Relaxed structures from a DFT study of Cl on O's site in amorphous In-Zn oxide (In:Zn = 5:1)

They can include metastable forms and reference structures, such as a clean host or a free molecule. Learned potentials proposed many of the starting structures, and made any amorphous part.

A periodic cell (In60O102Zn12), relaxed in r2SCAN:
174
Lattice="13.2983 0 0 0 13.2983 0 0 0 13.2983" pbc="T T T"
O 5.945 11.205 0.048
Zn 6.305 13.129 0.236
In 12.524 5.326 0.276
In 0.752 11.698 0.315
In 4.275 7.493 0.448
In 7.952 10.436 0.37
In 6.832 5.405 0.464
O 0.785 0.612 0.552
O 0.469 3.675 0.578
O 8.608 8.357 0.574
In 10.966 8.977 0.73
O 3.268 2.667 0.827
O 2.949 12.152 0.795
O 13.013 9.844 0.946
In 10.138 13.038 0.864
O 0.615 6.8 0.956
O 2.961 8.944 1.092
O 10.065 10.907 1.179
O 3.371 5.547 1.408
Zn 10.09 3.909 1.602
O 11.555 1.201 1.688
O 5.978 7.11 1.682
O 6.114 0.944 1.807
O 8.744 5.55 1.888
In 5.078 2.673 1.98
In 1.872 3.759 2.114
O 6.068 4.498 2.259
O 11.652 4.936 2.324
In 7.837 7.894 2.505
O 0.826 11.798 2.513
In 0.13 0.532 2.646
O 8.95 2.718 2.57
O 7.652 10.052 2.59
Zn 10.468 6.43 2.663
In 1.322 7.208 2.79
O 10.303 8.353 2.784
Zn 2.839 11.876 2.765
O 9.285 13.015 2.812
Zn 4.746 5.941 2.876
Zn 13.08 10.22 2.939
In 7.552 0.999 3.236
O 0.855 2.339 3.313
In 9.589 10.83 3.252
O 3.597 3.183 3.456
In 7.772 4.379 3.462
In 10.517 1.473 3.595
O 1.112 5.224 3.557
O 3.123 7.358 3.76
O 0.083 8.503 3.767
O 4.171 10.936 3.84
O 3.035 0.127 3.871
O 12.019 0.067 4.066
O 11.482 10.475 4.146
O 7.698 6.708 4.231
O 6.474 2.655 4.273
In 12.429 4.627 4.337
In 6.512 10.62 4.388
O 6.633 12.743 4.382
O 5.776 8.724 4.601
O 10.996 6.217 4.674
In 3.732 9.105 4.734
In 2.27 1.823 4.783
O 11.333 2.951 4.819
O 4.769 5.522 4.812
In 11.534 8.351 4.818
O 8.82 1.371 4.928
In 2.585 5.513 5.062
O 8.577 10.913 5.122
In 4.638 12.846 5.101
In 4.783 3.431 5.246
O 8.234 4.434 5.438
Zn 6.089 6.979 5.365
In 11.963 12.012 5.571
In 9.135 6.227 5.798
In 8.428 12.918 5.933
O 4.169 1.409 5.957
O 2.672 3.642 6.011
O 9.793 8.253 6.065
O 0.756 1.326 6.189
In 7.605 2.646 6.278
O 0.019 4.785 6.251
O 10.628 0.137 6.543
O 2.078 6.745 6.537
O 0.405 11.447 6.524
O 5.432 11.44 6.451
In 11.084 2.183 6.711
O 3.34 9.268 6.729
O 12.475 8.176 6.805
Zn 9.182 10.023 6.849
O 11.055 10.784 7.128
O 7.101 0.822 7.174
O 5.664 3.53 7.205
In 0.951 3.169 7.318
O 5.703 7.086 7.271
O 9.297 2.898 7.459
In 0.209 6.468 7.5
In 1.076 13.155 7.628
O 8.568 11.79 7.716
O 8.993 6.171 7.912
In 3.466 7.455 7.856
In 12.867 9.985 7.87
In 4.433 1.791 7.987
In 4.089 10.717 8.047
In 10.485 7.674 8.08
O 12.313 2.742 8.219
In 6.662 12.308 8.287
In 10.511 12.417 8.419
O 2.257 1.74 8.464
In 5.833 5.264 8.459
Zn 6.884 8.399 8.481
O 8.73 9.016 8.53
O 2.445 11.917 8.578
O 4.761 13.087 8.581
O 11.896 6.183 8.909
O 6.033 10.237 8.929
O 12.659 12.906 8.874
O 1.443 7.161 9.085
O 0.995 4.196 9.221
O 4.01 5.91 9.31
In 8.946 2.618 9.401
O 11.483 8.998 9.392
O 3.742 8.868 9.454
O 0.616 10.287 9.636
O 10.041 0.855 9.658
O 7.197 4.066 9.662
In 12.16 4.165 9.786
O 6.66 6.913 9.803
O 4.814 2.233 10.003
In 8.519 5.774 9.983
O 10.087 4.161 10.287
In 1.726 2.412 10.384
In 1.857 8.769 10.365
In 9.568 9.614 10.424
O 10.212 11.67 10.377
O 6.864 12.678 10.448
In 4.677 0.158 10.63
In 1.732 5.673 10.571
In 1.833 11.852 10.565
In 12.018 0.318 10.702
In 4.78 7.336 10.759
O 9.678 7.308 10.775
In 11.799 7.286 10.95
In 6.069 10.592 11.041
O 12.992 2.196 11.111
Zn 12.451 10.263 11.097
O 4.088 11.48 11.082
O 2.446 0.552 11.213
In 8.834 13.159 11.204
In 6.293 2.82 11.287
O 8.247 2.097 11.407
O 2.596 3.981 11.442
O 12.938 5.473 11.404
O 0.119 8.417 11.521
O 7.942 10.047 11.611
O 13.224 12.062 11.676
O 2.684 7.231 11.773
O 10.963 9.455 12.014
Zn 9.443 3.62 12.099
O 5.029 8.905 12.179
O 1.935 10.334 12.206
O 8.293 5.268 12.271
O 10.854 0.611 12.412
O 4.996 0.875 12.545
O 5.159 6.059 12.46
Zn 9.258 6.938 12.716
In 3.842 4.426 12.947
O 5.805 3.568 13.124
In 3.912 10.547 13.098
In 12.486 2.101 13.239
O 10.975 3.668 13.207
O 8.265 12.695 13.2
In 2.932 0.806 13.272
O 11.151 6.929 13.282
In 1.174 8.508 13.271
